Relaxed surfaces of Rh2ZnTe (R-3m)

Miller indices refer to the conventional cell with roughly a = 4.0 Å, c = 26.7 Å. A slab's termination, or an adsorbate's site, needn't be the most stable one. Unless it was free, the lattice is the bulk crystal's, which may come from another functional.

A (1 0 -1 10) slab (20 Rh, 10 Te and 10 Zn atoms), relaxed in r2SCAN with the first 8 atoms held:
40
Lattice="4.0739 0 0 0 14.9803 0 0 0 23.6298" pbc="T T F"
Te 0 7.48 11.541
Zn 0 1.345 11.722
Rh 2.037 2.77 11.815
Rh 2.037 5.778 11.799
Rh 0 10.26 11.815
Rh 2.037 14.741 11.831
Zn 0 4.195 11.907
Te 0 13.04 12.089
Zn 0 10.672 7.015
Te 0 1.487 7.248
Zn 0 13.382 7.323
Rh 2.037 14.944 7.543
Rh 2.037 9.215 7.596
Rh 2.037 11.971 7.686
Te 0 7.566 7.772
Te 2.037 4.375 8.621
Rh 0 14.955 9.526
Rh 0 2.909 9.599
Rh 0 5.647 9.641
Zn 2.037 13.525 9.63
Zn 2.037 1.386 9.732
Rh 0 11.998 9.7
Rh 2.037 7.704 9.857
Te 2.037 10.344 9.896
Te 2.037 10.176 13.734
Rh 2.037 12.816 13.773
Zn 2.037 4.154 13.897
Rh 0 8.522 13.93
Rh 0 2.631 14.03
Zn 2.037 6.994 14
Rh 0 14.872 13.989
Rh 0 5.565 14.104
Te 2.037 1.164 15.009
Rh 2.037 8.549 15.943
Te 0 12.953 15.858
Rh 2.037 11.305 16.034
Rh 2.037 5.575 16.086
Zn 0 7.137 16.307
Te 0 4.052 16.382
Zn 0 9.848 16.615

A (10-17) slab (32 Rh, 16 Te and 16 Zn atoms), relaxed in r2SCAN:
64
Lattice="8.1478 0 0 -2.037 12.4046 0 0 0 24.8968" pbc="T T F"
Te 6.131 0.974 7.471
Zn 2.069 3.945 7.735
Te 2.063 0.611 7.928
Zn 6.124 3.846 7.881
Rh 0.153 2.34 8.149
Rh 3.975 2.323 8.167
Zn 6.167 6.535 8.6
Rh 0.06 5.078 8.66
Rh 4.051 5.086 8.684
Zn 2.024 6.584 8.652
Te 5.992 9.797 8.934
Te 2.162 9.694 9.025
Rh 4.155 8.037 9.124
Rh -0.062 8.252 9.111
Rh 2.607 12.294 9.317
Rh 5.559 12.345 9.35
Rh 0.017 11.151 9.699
Rh 6.144 4.615 10.458
Te 0.07 3.029 10.58
Te 4.023 3.073 10.575
Rh 2.02 4.805 10.846
Zn 0.022 6.309 10.813
Zn 4.06 6.229 10.881
Rh 2.058 7.748 10.993
Rh 6.1 7.581 11.133
Zn -0.021 9.039 11.528
Zn 4.101 9.085 11.537
Te 4.071 12.367 11.507
Rh 2.043 10.697 11.607
Rh 6.116 10.682 11.586
Te 0.001 12.336 11.967
Rh 2.077 2.522 12.345
Rh 6.071 2.859 12.552
Te 6.11 5.449 12.93
Rh -0.005 7.103 13.31
Rh 4.068 7.087 13.289
Te 2.04 5.418 13.39
Zn 2.01 8.7 13.36
Zn 6.132 8.746 13.369
Rh 0.011 10.204 13.764
Rh 4.053 10.037 13.903
Zn 2.051 11.556 14.016
Rh 6.128 0.575 14.051
Zn 6.088 11.475 14.084
Te 4.125 2.307 14.322
Te -0.07 2.352 14.317
Rh 2.004 0.766 14.439
Rh 6.094 6.634 15.198
Rh 0.552 5.44 15.546
Rh 3.504 5.491 15.58
Rh 6.173 9.533 15.786
Rh 1.956 9.748 15.773
Te 3.949 8.091 15.872
Te 0.119 7.988 15.963
Rh 4.097 0.295 16.212
Rh 8.088 0.303 16.236
Zn 4.087 11.201 16.245
Zn -0.056 11.25 16.297
Rh -0.153 3.04 16.747
Rh 4.173 3.057 16.73
Zn 2.024 1.535 17.016
Te 6.085 4.769 16.968
Zn 6.079 1.436 17.162
Te 2.017 4.406 17.426

A (10-14) slab (32 Rh, 16 Te and 16 Zn atoms), relaxed in r2SCAN with the first 24 atoms held:
64
Lattice="8.1478 0 0 0 10.4035 0 0 0 26.9274" pbc="T T F"
Rh 2.037 4.332 11.566
Rh 6.111 4.332 11.566
Te 2.037 9.205 11.733
Te 6.111 9.205 11.733
Te 0 5.985 12.047
Te 4.074 5.985 12.047
Rh 0 0.454 12.214
Rh 4.074 0.454 12.214
Zn 2.037 1.936 12.781
Zn 6.111 1.936 12.781
Rh 0 3.191 13.464
Rh 4.074 3.191 13.464
Rh 0 8.392 13.464
Rh 4.074 8.392 13.464
Zn 2.037 4.445 14.146
Zn 6.111 4.445 14.146
Rh 0 5.928 14.713
Rh 4.074 5.928 14.713
Te 0 0.396 14.88
Te 4.074 0.396 14.88
Te 2.037 7.58 15.194
Te 6.111 7.58 15.194
Rh 2.037 2.049 15.361
Rh 6.111 2.049 15.361
Rh 0 10.138 7.305
Zn 2.07 0.954 7.771
Zn 6.078 0.954 7.771
Te 0 7.704 8.245
Te 4.074 7.819 8.278
Rh 4.074 2.469 8.491
Rh 0 2.643 8.484
Te 2.144 4.125 8.837
Te 6.004 4.125 8.837
Rh 1.955 9.135 9.176
Rh 6.193 9.135 9.176
Zn 4.074 0.152 9.488
Rh 0 5.446 9.568
Zn 0 0.318 9.66
Rh 2.601 6.538 9.944
Rh 5.547 6.538 9.944
Rh 2.078 1.537 10.265
Rh 6.07 1.537 10.265
Zn 0 2.793 10.997
Zn 4.074 2.82 11.013
Zn 0 3.562 15.914
Zn 4.074 3.588 15.931
Rh 1.996 4.844 16.662
Rh 6.152 4.844 16.662
Rh 1.473 10.247 16.984
Rh 6.675 10.247 16.984
Zn 4.074 6.063 17.267
Rh 4.074 0.935 17.359
Zn 0 6.229 17.439
Rh 2.119 7.649 17.751
Rh 6.029 7.649 17.751
Te 1.93 2.256 18.091
Te 6.218 2.256 18.091
Rh 4.074 3.738 18.443
Rh 0 3.912 18.437
Te 0 8.966 18.649
Te 4.074 9.08 18.682
Zn 2.004 5.427 19.157
Zn 6.144 5.427 19.157
Rh 4.074 6.647 19.623

A (11-23) slab (48 Rh, 24 Te and 24 Zn atoms), relaxed in r2SCAN with the first 34 atoms held:
96
Lattice="9.5727 0 0 1.7338 14.0056 0 0 0 26.2775" pbc="T T F"
Rh 3.919 5.44 11.149
Rh 4.786 12.443 11.149
Te 4.802 0.591 11.472
Te 5.669 7.593 11.472
Rh 6.598 5.108 11.742
Rh 7.465 12.111 11.742
Zn 7.343 2.646 11.97
Zn 8.209 9.649 11.97
Rh 7.839 0.215 12.144
Rh 8.706 7.217 12.144
Zn 9.202 4.786 12.318
Zn 10.069 11.789 12.318
Rh 0.374 2.324 12.546
Rh 1.241 9.327 12.546
Te 2.17 6.841 12.816
Te 3.037 13.844 12.816
Rh 3.053 1.992 13.139
Rh 3.919 8.995 13.139
Te 4.802 4.146 13.462
Te 5.669 11.148 13.462
Rh 5.731 1.661 13.731
Rh 6.598 8.663 13.731
Zn 7.343 6.201 13.96
Zn 8.209 13.204 13.96
Rh 7.839 3.77 14.134
Rh 8.706 10.772 14.134
Zn 8.335 1.338 14.307
Zn 9.202 8.341 14.307
Rh 9.947 5.879 14.536
Rh 10.813 12.882 14.536
Te 1.303 3.394 14.805
Te 2.17 10.397 14.805
Rh 3.053 5.547 15.128
Rh 3.919 12.55 15.128
Te 6.338 0.407 7.161
Te 7.291 7.503 7.285
Zn 8.448 2.582 7.836
Zn 9.249 9.551 7.837
Rh 7.612 5.026 7.908
Rh 8.378 11.95 7.943
Rh 8.796 0.115 8.098
Rh 9.745 7.08 8.136
Zn 10.106 4.615 8.217
Zn 10.89 11.635 8.17
Te 3.735 13.831 8.621
Te 2.929 6.877 8.711
Rh 2.038 9.295 8.812
Rh 1.232 2.235 8.865
Rh 6.334 13.625 8.993
Rh 3.978 2.205 9.542
Te 5.814 4.05 9.463
Rh 4.72 8.925 9.479
Te 6.514 10.982 9.451
Rh 6.64 1.529 9.603
Rh 7.484 8.549 9.739
Zn 8.285 6.132 9.978
Zn 9.143 13.117 9.965
Rh 8.641 3.655 10.14
Rh 9.532 10.668 10.154
Zn 9.16 1.203 10.333
Zn 10.04 8.223 10.341
Rh 2.131 12.752 10.513
Rh 1.25 5.775 10.555
Te 2.172 3.382 10.916
Te 3.072 10.338 10.872
Te 3.9 0.649 15.406
Te 4.8 7.605 15.361
Rh 5.722 5.212 15.723
Rh 6.575 12.241 15.764
Zn 6.505 2.764 15.936
Zn 7.384 9.784 15.944
Rh 7.012 0.32 16.124
Rh 7.904 7.332 16.137
Zn 8.26 4.855 16.3
Zn 9.135 11.875 16.313
Rh 9.061 2.438 16.539
Rh 2.994 8.782 16.736
Rh 9.904 9.458 16.674
Te 0.458 0.005 16.826
Rh 2.252 2.062 16.798
Te 1.158 6.937 16.814
Rh 2.372 11.368 17.284
Rh 5.74 8.752 17.413
Rh 4.934 1.692 17.465
Te 4.043 4.11 17.567
Te 4.971 11.161 17.656
Rh 6.799 3.907 18.142
Zn 6.439 6.372 18.061
Zn 7.388 13.357 18.108
Rh 7.749 10.872 18.18
Rh 9.9 13.043 18.335
Zn 7.296 1.436 18.44
Rh 8.933 5.961 18.369
Zn 8.096 8.405 18.441
Te 9.253 3.484 18.992
Te 10.207 10.581 19.117

A (10-17) slab (32 Rh, 16 Te and 16 Zn atoms), relaxed in RPBE:
64
Lattice="8.2869 0 0 -2.0717 12.6083 0 0 0 25.0716" pbc="T T F"
Te 6.228 0.921 7.469
Zn 2.098 3.945 7.733
Zn 6.219 3.892 7.865
Te 2.09 0.631 7.95
Rh 0.113 2.338 8.184
Rh 4.069 2.323 8.2
Zn 6.27 6.626 8.598
Zn 2.048 6.674 8.639
Rh 0.059 5.116 8.69
Rh 4.108 5.134 8.714
Te 6.089 9.932 8.994
Rh 4.218 8.149 9.149
Rh -0.068 8.394 9.136
Te 2.191 9.84 9.067
Rh 2.651 12.472 9.356
Rh 5.642 12.514 9.38
Rh 0.013 11.338 9.727
Rh 6.24 4.678 10.516
Te 0.066 3.081 10.648
Te 4.085 3.12 10.641
Rh 2.048 4.868 10.918
Zn 4.123 6.317 10.947
Zn 0.021 6.405 10.867
Rh 2.094 7.873 11.037
Rh 6.199 7.7 11.195
Zn -0.021 9.183 11.601
Zn 4.168 9.238 11.611
Te 4.141 12.561 11.572
Rh 2.072 10.874 11.67
Rh 6.223 10.86 11.654
Te -0.001 12.527 12.046
Rh 2.104 2.551 12.43
Rh 6.183 2.908 12.642
Te 6.216 5.54 13.025
Rh -0.008 7.208 13.418
Rh 4.143 7.194 13.402
Te 2.074 5.507 13.5
Zn 2.047 8.83 13.461
Zn 6.236 8.885 13.471
Rh 0.016 10.368 13.876
Rh 4.122 10.195 14.035
Zn 2.092 11.75 14.124
Rh 6.239 0.592 14.153
Zn 6.194 11.663 14.204
Te 4.202 2.339 14.431
Te -0.066 2.378 14.424
Rh 2.047 0.782 14.555
Rh 6.202 6.73 15.344
Rh 0.573 5.554 15.692
Rh 3.564 5.595 15.716
Rh 6.283 9.674 15.936
Rh 1.997 9.919 15.922
Te 4.024 8.228 16.004
Te 0.127 8.136 16.078
Rh 4.179 0.326 16.358
Rh 8.228 0.344 16.382
Zn 4.168 11.394 16.432
Zn -0.055 11.442 16.473
Rh -0.113 3.122 16.887
Rh 4.218 3.137 16.872
Te 6.197 4.829 17.121
Zn 2.068 1.568 17.207
Zn 6.189 1.514 17.339
Te 2.059 4.538 17.603

A (10-17) slab with H added as an adsorbate (1 H, 32 Rh, 16 Te and 16 Zn atoms), relaxed in RPBE with the first 33 atoms held:
65
Lattice="8.2869 0 0 -2.0717 12.6083 0 0 0 25.0716" pbc="T T F"
Te 6.228 0.921 6.219
Zn 2.098 3.945 6.483
Zn 6.219 3.892 6.615
Te 2.09 0.631 6.7
Rh 0.113 2.338 6.934
Rh 4.069 2.323 6.95
Zn 6.27 6.626 7.348
Rh 0.059 5.116 7.44
Zn 2.048 6.674 7.389
Rh 4.108 5.134 7.464
Te 6.089 9.932 7.744
Te 2.191 9.84 7.817
Rh 4.218 8.149 7.899
Rh -0.068 8.394 7.886
Rh 2.651 12.472 8.106
Rh 5.642 12.514 8.13
Rh 0.013 11.338 8.477
Rh 6.24 4.678 9.266
Te 0.066 3.081 9.398
Te 4.085 3.12 9.391
Zn 0.021 6.405 9.617
Rh 2.048 4.868 9.668
Zn 4.123 6.317 9.697
Rh 2.094 7.873 9.787
Rh 6.199 7.7 9.945
Te 4.141 12.561 10.322
Zn -0.021 9.183 10.351
Zn 4.168 9.238 10.361
Rh 2.072 10.874 10.42
Rh 6.223 10.86 10.404
Te -0.001 12.527 10.796
Rh 2.104 2.551 11.18
Rh 6.183 2.908 11.392
Te 6.208 5.543 11.773
Te 2.077 5.521 12.225
Rh -0.018 7.202 12.196
Rh 4.147 7.199 12.152
Zn 2.032 8.825 12.193
Zn 6.255 8.89 12.235
Rh 0.015 10.418 12.59
Rh 4.128 10.164 12.797
Rh 6.266 0.625 12.937
Zn 2.116 11.753 12.873
Zn 6.176 11.664 12.968
Te -0.045 2.485 13.105
Te 4.175 2.339 13.174
Rh 1.971 0.796 13.34
Rh 6.184 6.712 14.105
Rh 0.531 5.401 14.389
Rh 3.557 5.532 14.426
Rh 1.965 9.816 14.608
Rh 6.318 9.659 14.739
Te 4.028 8.179 14.765
Te 0.125 8.01 14.89
Rh 4.163 0.325 15.088
Zn 4.063 11.33 15.178
Zn 0.035 11.379 15.222
Rh 8.236 0.117 15.273
Rh -0.107 2.947 15.622
Rh 4.26 3.085 15.633
Te 6.258 4.763 15.859
H 6.199 11.117 15.911
Zn 2.06 1.488 15.992
Zn 6.2 1.401 16.127
Te 2.056 4.445 16.301

A (10-17) slab with H added as an adsorbate (1 H, 32 Rh, 16 Te and 16 Zn atoms), relaxed in RPBE with the first 33 atoms held:
65
Lattice="8.2869 0 0 -2.0717 12.6083 0 0 0 25.0716" pbc="T T F"
Te 6.228 0.921 6.219
Zn 2.098 3.945 6.483
Zn 6.219 3.892 6.615
Te 2.09 0.631 6.7
Rh 0.113 2.338 6.934
Rh 4.069 2.323 6.95
Zn 6.27 6.626 7.348
Rh 0.059 5.116 7.44
Zn 2.048 6.674 7.389
Rh 4.108 5.134 7.464
Te 6.089 9.932 7.744
Te 2.191 9.84 7.817
Rh 4.218 8.149 7.899
Rh -0.068 8.394 7.886
Rh 2.651 12.472 8.106
Rh 5.642 12.514 8.13
Rh 0.013 11.338 8.477
Rh 6.24 4.678 9.266
Te 0.066 3.081 9.398
Te 4.085 3.12 9.391
Zn 0.021 6.405 9.617
Rh 2.048 4.868 9.668
Zn 4.123 6.317 9.697
Rh 2.094 7.873 9.787
Rh 6.199 7.7 9.945
Te 4.141 12.561 10.322
Zn -0.021 9.183 10.351
Zn 4.168 9.238 10.361
Rh 2.072 10.874 10.42
Rh 6.223 10.86 10.404
Te -0.001 12.527 10.796
Rh 2.104 2.551 11.18
Rh 6.183 2.908 11.392
Te 6.212 5.534 11.777
Te 2.078 5.502 12.242
Rh -0.009 7.202 12.167
Rh 4.143 7.19 12.157
Zn 2.046 8.827 12.21
Zn 6.241 8.881 12.224
Rh 0.018 10.371 12.626
Rh 4.125 10.178 12.796
Rh 6.267 0.588 12.902
Zn 2.104 11.749 12.864
Zn 6.195 11.651 12.989
Te 4.201 2.315 13.189
Te -0.063 2.404 13.16
Rh 2.018 0.771 13.307
Rh 6.204 6.705 14.1
Rh 0.57 5.536 14.427
Rh 3.563 5.572 14.46
Rh 6.283 9.643 14.693
Rh 1.991 9.918 14.673
Te 0.131 8.119 14.815
Te 4.016 8.213 14.757
Rh 4.169 0.316 15.089
Rh 8.222 0.313 15.238
Zn -0.06 11.424 15.237
Zn 4.163 11.377 15.199
Rh -0.128 3.12 15.643
Rh 4.209 3.101 15.642
Te 6.176 4.812 15.882
Zn 2.061 1.539 15.974
Zn 6.177 1.478 16.122
Te 2.054 4.521 16.34
H -1.982 12.525 16.77

A (10-17) slab with O2H added as an adsorbate (1 H, 2 O, 32 Rh, 16 Te and 16 Zn atoms), relaxed in RPBE with the first 33 atoms held:
67
Lattice="8.2869 0 0 -2.0717 12.6083 0 0 0 25.0716" pbc="T T F"
Te 6.228 0.921 6.219
Zn 2.098 3.945 6.483
Zn 6.219 3.892 6.615
Te 2.09 0.631 6.7
Rh 0.113 2.338 6.934
Rh 4.069 2.323 6.95
Zn 6.27 6.626 7.348
Rh 0.059 5.116 7.44
Zn 2.048 6.674 7.389
Rh 4.108 5.134 7.464
Te 6.089 9.932 7.744
Te 2.191 9.84 7.817
Rh 4.218 8.149 7.899
Rh -0.068 8.394 7.886
Rh 2.651 12.472 8.106
Rh 5.642 12.514 8.13
Rh 0.013 11.338 8.477
Rh 6.24 4.678 9.266
Te 0.066 3.081 9.398
Te 4.085 3.12 9.391
Zn 0.021 6.405 9.617
Rh 2.048 4.868 9.668
Zn 4.123 6.317 9.697
Rh 2.094 7.873 9.787
Rh 6.199 7.7 9.945
Te 4.141 12.561 10.322
Zn -0.021 9.183 10.351
Zn 4.168 9.238 10.361
Rh 2.072 10.874 10.42
Rh 6.223 10.86 10.404
Te -0.001 12.527 10.796
Rh 2.104 2.551 11.18
Rh 6.183 2.908 11.392
Te 6.227 5.585 11.755
Te 2.061 5.703 12.13
Rh -0.041 7.305 12.205
Rh 4.183 7.274 12.203
Zn 2.088 8.937 12.18
Zn 6.203 8.996 12.198
Rh 4.147 10.605 12.511
Rh 0.012 10.534 12.595
Te 0.036 2.679 13.049
Zn 2.135 12.034 12.951
Te 4.097 2.707 13.09
Zn 6.166 11.942 13.163
Rh 2.007 0.931 13.516
Rh 6.207 1.222 13.871
Rh 6.211 6.619 14.122
Rh 0.518 5.307 14.241
Rh 3.617 5.287 14.236
Rh 2.095 9.832 14.53
Rh 6.189 9.564 14.604
Te 4.004 8.013 14.819
Te 0.117 8.059 14.822
Zn 4.192 11.318 15.056
Zn -0.046 11.23 15.178
Rh 4.102 0.094 15.353
Rh 0.079 0.136 15.6
Rh -0.137 2.892 15.583
Rh 4.344 2.916 15.64
Te 6.269 4.694 15.875
Zn 2.148 1.481 16.146
Te 2.075 4.36 16.178
Zn 6.098 1.266 16.55
O 5.241 12.562 17.489
O 8.086 0.524 18.651
H 6.217 12.295 19.112

A (10-17) slab with O2H added as an adsorbate (1 H, 2 O, 32 Rh, 16 Te and 16 Zn atoms), relaxed in RPBE with the first 33 atoms held:
67
Lattice="8.2869 0 0 -2.0717 12.6083 0 0 0 25.0716" pbc="T T F"
Te 6.228 0.921 6.219
Zn 2.098 3.945 6.483
Zn 6.219 3.892 6.615
Te 2.09 0.631 6.7
Rh 0.113 2.338 6.934
Rh 4.069 2.323 6.95
Zn 6.27 6.626 7.348
Rh 0.059 5.116 7.44
Zn 2.048 6.674 7.389
Rh 4.108 5.134 7.464
Te 6.089 9.932 7.744
Te 2.191 9.84 7.817
Rh 4.218 8.149 7.899
Rh -0.068 8.394 7.886
Rh 2.651 12.472 8.106
Rh 5.642 12.514 8.13
Rh 0.013 11.338 8.477
Rh 6.24 4.678 9.266
Te 0.066 3.081 9.398
Te 4.085 3.12 9.391
Zn 0.021 6.405 9.617
Rh 2.048 4.868 9.668
Zn 4.123 6.317 9.697
Rh 2.094 7.873 9.787
Rh 6.199 7.7 9.945
Te 4.141 12.561 10.322
Zn -0.021 9.183 10.351
Zn 4.168 9.238 10.361
Rh 2.072 10.874 10.42
Rh 6.223 10.86 10.404
Te -0.001 12.527 10.796
Rh 2.104 2.551 11.18
Rh 6.183 2.908 11.392
Te 6.216 5.537 11.777
Te 2.082 5.519 12.238
Rh -0.009 7.213 12.159
Rh 4.15 7.202 12.158
Zn 2.049 8.834 12.204
Zn 6.242 8.888 12.21
Rh 0.018 10.388 12.618
Rh 4.13 10.206 12.764
Rh 6.289 0.608 12.929
Zn 2.104 11.775 12.852
Zn 6.205 11.674 13.008
Te 4.192 2.325 13.155
Te -0.066 2.404 13.151
Rh 2.02 0.802 13.362
Rh 6.214 6.701 14.101
Rh 0.588 5.594 14.424
Rh 3.555 5.617 14.473
Rh 2.007 9.918 14.639
Rh 6.27 9.633 14.661
Te 0.13 8.15 14.823
Te 4.021 8.23 14.757
Rh 4.185 0.336 15.081
Rh 8.167 0.372 15.233
Zn -0.04 11.408 15.19
Zn 4.155 11.393 15.153
Rh 4.105 3.146 15.593
Rh -0.104 3.188 15.591
Te 6.126 4.791 15.859
Zn 6.128 1.611 16.025
Zn 2.124 1.557 16.113
Te 2.029 4.631 16.382
O 0.769 0.404 17.202
O -0.625 11.68 17.505
H -1.422 11.124 17.625

A (10-17) slab with O2H added as an adsorbate (1 H, 2 O, 32 Rh, 16 Te and 16 Zn atoms), relaxed in RPBE with the first 33 atoms held:
67
Lattice="8.2869 0 0 -2.0717 12.6083 0 0 0 25.0716" pbc="T T F"
Te 6.228 0.921 6.219
Zn 2.098 3.945 6.483
Zn 6.219 3.892 6.615
Te 2.09 0.631 6.7
Rh 0.113 2.338 6.934
Rh 4.069 2.323 6.95
Zn 6.27 6.626 7.348
Rh 0.059 5.116 7.44
Zn 2.048 6.674 7.389
Rh 4.108 5.134 7.464
Te 6.089 9.932 7.744
Te 2.191 9.84 7.817
Rh 4.218 8.149 7.899
Rh -0.068 8.394 7.886
Rh 2.651 12.472 8.106
Rh 5.642 12.514 8.13
Rh 0.013 11.338 8.477
Rh 6.24 4.678 9.266
Te 0.066 3.081 9.398
Te 4.085 3.12 9.391
Zn 0.021 6.405 9.617
Rh 2.048 4.868 9.668
Zn 4.123 6.317 9.697
Rh 2.094 7.873 9.787
Rh 6.199 7.7 9.945
Te 4.141 12.561 10.322
Zn -0.021 9.183 10.351
Zn 4.168 9.238 10.361
Rh 2.072 10.874 10.42
Rh 6.223 10.86 10.404
Te -0.001 12.527 10.796
Rh 2.104 2.551 11.18
Rh 6.183 2.908 11.392
Te 6.205 5.534 11.772
Te 2.076 5.496 12.228
Rh -0.018 7.192 12.178
Rh 4.135 7.192 12.152
Zn 2.028 8.82 12.21
Zn 6.241 8.882 12.223
Rh 0.013 10.399 12.6
Rh 4.109 10.169 12.803
Rh 6.241 0.607 12.895
Zn 6.173 11.645 12.946
Zn 2.101 11.749 12.886
Te 4.199 2.315 13.19
Te -0.055 2.457 13.219
Rh 2.024 0.79 13.32
Rh 6.179 6.701 14.095
Rh 0.534 5.411 14.384
Rh 3.562 5.557 14.445
Rh 6.304 9.642 14.681
Rh 1.944 9.864 14.652
Te 0.118 8.027 14.841
Te 4.019 8.217 14.758
Rh 4.186 0.32 15.119
Rh 8.172 0.336 15.088
Zn -0.077 11.439 15.193
Zn 4.136 11.359 15.196
Rh 4.197 3.105 15.634
Rh -0.192 3.061 15.756
Zn 2.056 1.542 15.943
Te 6.113 4.849 15.915
Te 2.042 4.507 16.326
Zn 6.082 1.377 16.397
O 7.398 2.366 17.675
H -0.004 0.689 18.083
O 0.099 1.587 18.462

A (10-17) slab (32 Rh, 16 Te and 16 Zn atoms), relaxed in RPBE with the first 33 atoms held:
64
Lattice="8.2869 0 0 -2.0717 12.6083 0 0 0 25.0716" pbc="T T F"
Te 6.228 0.921 6.219
Zn 2.098 3.945 6.483
Zn 6.219 3.892 6.615
Te 2.09 0.631 6.7
Rh 0.113 2.338 6.934
Rh 4.069 2.323 6.95
Zn 6.27 6.626 7.348
Rh 0.059 5.116 7.44
Zn 2.048 6.674 7.389
Rh 4.108 5.134 7.464
Te 6.089 9.932 7.744
Te 2.191 9.84 7.817
Rh 4.218 8.149 7.899
Rh -0.068 8.394 7.886
Rh 2.651 12.472 8.106
Rh 5.642 12.514 8.13
Rh 0.013 11.338 8.477
Rh 6.24 4.678 9.266
Te 0.066 3.081 9.398
Te 4.085 3.12 9.391
Zn 0.021 6.405 9.617
Rh 2.048 4.868 9.668
Zn 4.123 6.317 9.697
Rh 2.094 7.873 9.787
Rh 6.199 7.7 9.945
Te 4.141 12.561 10.322
Zn -0.021 9.183 10.351
Zn 4.168 9.238 10.361
Rh 2.072 10.874 10.42
Rh 6.223 10.86 10.404
Te -0.001 12.527 10.796
Rh 2.104 2.551 11.18
Rh 6.183 2.908 11.392
Te 6.217 5.56 11.755
Te 2.069 5.653 12.149
Rh -0.039 7.248 12.213
Rh 4.178 7.24 12.178
Zn 2.016 8.89 12.177
Zn 6.266 8.956 12.201
Rh 0.012 10.557 12.594
Rh 4.124 10.266 12.729
Zn 2.22 11.951 12.938
Zn 6.076 11.865 13.002
Te 0.04 2.657 13.08
Te 4.087 2.668 13.091
Rh 2.06 0.89 13.455
Rh 6.203 1.162 13.76
Rh 6.2 6.619 14.118
Rh 0.516 5.258 14.264
Rh 3.619 5.266 14.267
Rh 6.262 9.579 14.627
Rh 2 9.784 14.561
Te 4.031 8.088 14.747
Te 0.115 7.969 14.872
Zn -0.053 11.235 15.203
Zn 4.158 11.238 15.202
Rh 4.109 0.083 15.338
Rh -0.001 0.105 15.364
Rh -0.196 2.872 15.632
Rh 4.303 2.873 15.639
Te 6.197 4.698 15.875
Zn 2.064 1.424 16.083
Te 2.06 4.313 16.196
Zn 6.188 1.212 16.396

A (10-17) slab with H added as an adsorbate (1 H, 32 Rh, 16 Te and 16 Zn atoms), relaxed in RPBE with the first 33 atoms held:
65
Lattice="8.2869 0 0 -2.0717 12.6083 0 0 0 25.0716" pbc="T T F"
Te 6.228 0.921 6.219
Zn 2.098 3.945 6.483
Zn 6.219 3.892 6.615
Te 2.09 0.631 6.7
Rh 0.113 2.338 6.934
Rh 4.069 2.323 6.95
Zn 6.27 6.626 7.348
Rh 0.059 5.116 7.44
Zn 2.048 6.674 7.389
Rh 4.108 5.134 7.464
Te 6.089 9.932 7.744
Te 2.191 9.84 7.817
Rh 4.218 8.149 7.899
Rh -0.068 8.394 7.886
Rh 2.651 12.472 8.106
Rh 5.642 12.514 8.13
Rh 0.013 11.338 8.477
Rh 6.24 4.678 9.266
Te 0.066 3.081 9.398
Te 4.085 3.12 9.391
Zn 0.021 6.405 9.617
Rh 2.048 4.868 9.668
Zn 4.123 6.317 9.697
Rh 2.094 7.873 9.787
Rh 6.199 7.7 9.945
Te 4.141 12.561 10.322
Zn -0.021 9.183 10.351
Zn 4.168 9.238 10.361
Rh 2.072 10.874 10.42
Rh 6.223 10.86 10.404
Te -0.001 12.527 10.796
Rh 2.104 2.551 11.18
Rh 6.183 2.908 11.392
Te 6.22 5.592 11.754
Te 2.063 5.684 12.146
Rh -0.035 7.291 12.229
Rh 4.176 7.281 12.223
Zn 2.075 8.917 12.157
Zn 6.21 8.992 12.218
Rh 4.133 10.553 12.542
Rh 0.011 10.529 12.585
Te 0.046 2.679 13.041
Zn 6.158 11.932 13.033
Zn 2.137 12.003 12.951
Te 4.1 2.694 13.088
Rh 2.067 0.923 13.498
Rh 6.221 1.154 13.763
Rh 6.207 6.655 14.122
Rh 0.509 5.241 14.276
Rh 3.618 5.267 14.261
Rh 2.078 9.761 14.501
Rh 6.224 9.586 14.673
Te 0.135 7.982 14.875
Te 4.01 7.985 14.864
Zn 4.128 11.228 15.128
Zn 0.036 11.203 15.175
Rh 4.137 0.109 15.351
Rh -2.044 12.587 15.464
Rh -0.12 2.789 15.592
Rh 4.345 2.875 15.633
Te 6.291 4.671 15.84
H 6.212 10.92 15.948
Zn 2.088 1.394 16.123
Te 2.089 4.301 16.194
Zn 6.233 1.207 16.4

A (10-17) slab with H added as an adsorbate (1 H, 32 Rh, 16 Te and 16 Zn atoms), relaxed in RPBE with the first 33 atoms held:
65
Lattice="8.2869 0 0 -2.0717 12.6083 0 0 0 25.0716" pbc="T T F"
Te 6.228 0.921 6.219
Zn 2.098 3.945 6.483
Zn 6.219 3.892 6.615
Te 2.09 0.631 6.7
Rh 0.113 2.338 6.934
Rh 4.069 2.323 6.95
Zn 6.27 6.626 7.348
Rh 0.059 5.116 7.44
Zn 2.048 6.674 7.389
Rh 4.108 5.134 7.464
Te 6.089 9.932 7.744
Te 2.191 9.84 7.817
Rh 4.218 8.149 7.899
Rh -0.068 8.394 7.886
Rh 2.651 12.472 8.106
Rh 5.642 12.514 8.13
Rh 0.013 11.338 8.477
Rh 6.24 4.678 9.266
Te 0.066 3.081 9.398
Te 4.085 3.12 9.391
Zn 0.021 6.405 9.617
Rh 2.048 4.868 9.668
Zn 4.123 6.317 9.697
Rh 2.094 7.873 9.787
Rh 6.199 7.7 9.945
Te 4.141 12.561 10.322
Zn -0.021 9.183 10.351
Zn 4.168 9.238 10.361
Rh 2.072 10.874 10.42
Rh 6.223 10.86 10.404
Te -0.001 12.527 10.796
Rh 2.104 2.551 11.18
Rh 6.183 2.908 11.392
Te 6.215 5.573 11.755
Te 2.065 5.656 12.152
Rh -0.04 7.258 12.232
Rh 4.177 7.25 12.195
Zn 2.03 8.892 12.162
Zn 6.256 8.962 12.223
Rh 0.006 10.547 12.586
Rh 4.134 10.32 12.685
Zn 2.201 11.947 12.933
Zn 6.092 11.892 13.009
Te 0.044 2.65 13.052
Te 4.092 2.671 13.088
Rh 2.064 0.889 13.468
Rh 6.206 1.143 13.753
Rh 6.196 6.634 14.126
Rh 0.508 5.227 14.279
Rh 3.615 5.258 14.264
Rh 2.016 9.739 14.53
Rh 6.253 9.577 14.694
Te 4.017 8.028 14.804
Te 0.122 7.938 14.903
Zn 0.02 11.208 15.191
Zn 4.098 11.207 15.189
Rh 4.124 0.105 15.323
Rh 6.217 12.58 15.436
Rh -0.142 2.785 15.603
Rh 4.325 2.861 15.635
Te 6.265 4.658 15.851
H 6.225 10.922 15.957
Zn 2.064 1.383 16.097
Te 2.078 4.288 16.196
Zn 6.218 1.194 16.395
